Relaxed surfaces of Li2Pd2In (R-3m)

Miller indices refer to the conventional cell with roughly a = 4.4 Å, c = 13.9 Å. A slab's termination, or an adsorbate's site, needn't be the most stable one. Unless it was free, the lattice is the bulk crystal's, which may come from another functional.

A (0001) slab (2 In, 4 Li and 4 Pd atoms), relaxed in RPBE:
10
Lattice="4.4902 0 0 -2.2451 3.8886 0 0 0 22.789" pbc="T T F"
Li 0 0 7.238
Pd 2.245 1.296 8.276
In 0 2.592 8.924
Pd 0 0 9.928
Li 2.245 1.296 10.914
Li 0 2.592 11.875
Pd 0 0 12.861
In 2.245 1.296 13.865
Pd 0 2.592 14.513
Li 0 0 15.551

A (0001) slab with O added as an adsorbate (6 In, 12 Li, 1 O and 12 Pd atoms), relaxed in RPBE with the first 18 atoms held:
31
Lattice="0 7.7773 0 -6.7353 3.8886 0 0 0 22.789" pbc="T T F"
Li 0 0 5.988
Li -2.245 3.889 5.988
Li -4.49 7.777 5.988
Pd -2.245 1.296 7.026
Pd -4.49 5.185 7.026
Pd 0 5.185 7.026
In -4.49 2.592 7.674
In 0 2.592 7.674
In -2.245 6.481 7.674
Pd 0 0 8.678
Pd -2.245 3.889 8.678
Pd -4.49 7.777 8.678
Li -2.245 1.296 9.664
Li -4.49 5.185 9.664
Li 0 5.185 9.664
Li -4.49 2.592 10.625
Li 0 2.592 10.625
Li -2.245 6.481 10.625
Pd -2.233 3.879 11.644
Pd -0.009 7.77 11.648
Pd -4.491 7.784 11.65
In -4.488 5.179 12.526
In -2.245 1.296 12.664
In -0.003 5.181 12.665
Pd -0.035 2.611 13.171
Pd -2.207 6.505 13.168
Pd -4.493 10.319 13.169
Li -6.052 4.276 14.71
Li -2.891 4.258 14.691
Li -4.487 6.979 14.71
O -4.465 5.162 14.904

A (0001) slab with O added as an adsorbate (6 In, 12 Li, 1 O and 12 Pd atoms), relaxed in RPBE with the first 18 atoms held:
31
Lattice="0 7.7773 0 -6.7353 3.8886 0 0 0 22.789" pbc="T T F"
Li 0 0 5.988
Li -2.245 3.889 5.988
Li -4.49 7.777 5.988
Pd -2.245 1.296 7.026
Pd -4.49 5.185 7.026
Pd 0 5.185 7.026
In -4.49 2.592 7.674
In 0 2.592 7.674
In -2.245 6.481 7.674
Pd 0 0 8.678
Pd -2.245 3.889 8.678
Pd -4.49 7.777 8.678
Li -2.245 1.296 9.664
Li -4.49 5.185 9.664
Li 0 5.185 9.664
Li -4.49 2.592 10.625
Li 0 2.592 10.625
Li -2.245 6.481 10.625
Pd -2.213 3.883 11.623
Pd -4.522 7.772 11.623
Pd 0 7.758 11.637
In -4.457 5.163 12.552
In -2.279 9.051 12.552
In 0 5.22 12.68
Pd 0 2.601 13.141
Pd -4.469 2.605 13.298
Pd -2.266 6.493 13.298
Li 0 0.486 14.754
Li -1.563 3.012 15.138
Li -5.172 6.901 15.138
O 0 2.179 15.402

A (0001) slab with O added as an adsorbate (6 In, 12 Li, 1 O and 12 Pd atoms), relaxed in RPBE with the first 18 atoms held:
31
Lattice="0 7.7773 0 -6.7353 3.8886 0 0 0 22.789" pbc="T T F"
Li 0 0 5.988
Li -2.245 3.889 5.988
Li -4.49 7.777 5.988
Pd -2.245 1.296 7.026
Pd -4.49 5.185 7.026
Pd 0 5.185 7.026
In -4.49 2.592 7.674
In 0 2.592 7.674
In -2.245 6.481 7.674
Pd 0 0 8.678
Pd -2.245 3.889 8.678
Pd -4.49 7.777 8.678
Li -2.245 1.296 9.664
Li -4.49 5.185 9.664
Li 0 5.185 9.664
Li -4.49 2.592 10.625
Li 0 2.592 10.625
Li -2.245 6.481 10.625
Pd -2.215 3.885 11.599
Pd -4.439 7.748 11.626
Pd -6.717 11.642 11.599
In -2.196 1.307 12.597
In -4.475 5.137 12.597
In -6.719 9.064 12.64
Pd -4.42 2.578 13.221
Pd -6.687 6.427 13.221
Pd -2.372 6.554 13.312
Li -4.525 7.797 14.318
Li -1.919 4.183 14.55
Li -0.092 7.348 14.55
O -0.888 5.697 14.657

A (0001) slab with CO added as an adsorbate (1 C, 6 In, 12 Li, 1 O and 12 Pd atoms), relaxed in RPBE with the first 18 atoms held:
32
Lattice="0 7.7773 0 -6.7353 3.8886 0 0 0 22.789" pbc="T T F"
Li 0 0 5.988
Li -2.245 3.889 5.988
Li -4.49 7.777 5.988
Pd -2.245 1.296 7.026
Pd -4.49 5.185 7.026
Pd 0 5.185 7.026
In -4.49 2.592 7.674
In 0 2.592 7.674
In -2.245 6.481 7.674
Pd 0 0 8.678
Pd -2.245 3.889 8.678
Pd -4.49 7.777 8.678
Li -2.245 1.296 9.664
Li -4.49 5.185 9.664
Li 0 5.185 9.664
Li -4.49 2.592 10.625
Li 0 2.592 10.625
Li -2.245 6.481 10.625
Pd -6.731 3.886 11.64
Pd -2.249 3.886 11.64
Pd -4.49 7.782 11.64
In -2.284 1.318 12.617
In -4.49 5.139 12.617
In -6.697 9.095 12.617
Pd 0 2.592 13.231
Pd -2.245 6.48 13.231
Pd -4.491 10.369 13.756
Li -0.077 0.044 14.372
Li -2.169 3.932 14.372
Li -4.49 7.688 14.372
C -4.489 2.596 15.666
O -4.486 2.599 16.836

A (0001) slab (6 In, 12 Li and 12 Pd atoms), relaxed in RPBE with the first 18 atoms held:
30
Lattice="0 7.7773 0 -6.7353 3.8886 0 0 0 22.789" pbc="T T F"
Li 0 0 5.988
Li -2.245 3.889 5.988
Li -4.49 7.777 5.988
Pd -2.245 1.296 7.026
Pd -4.49 5.185 7.026
Pd 0 5.185 7.026
In -4.49 2.592 7.674
In 0 2.592 7.674
In -2.245 6.481 7.674
Pd 0 0 8.678
Pd -2.245 3.889 8.678
Pd -4.49 7.777 8.678
Li -2.245 1.296 9.664
Li -4.49 5.185 9.664
Li 0 5.185 9.664
Li -4.49 2.592 10.625
Li 0 2.592 10.625
Li -2.245 6.481 10.625
Pd -0.002 0.001 11.646
Pd -2.243 3.889 11.645
Pd -4.49 7.775 11.646
In -2.249 1.298 12.643
In -4.49 5.18 12.643
In -6.732 9.075 12.643
Pd 0 2.592 13.282
Pd -2.245 6.48 13.282
Pd -4.491 10.369 13.301
Li -0.003 0.002 14.346
Li -2.243 3.889 14.346
Li -4.49 7.773 14.345
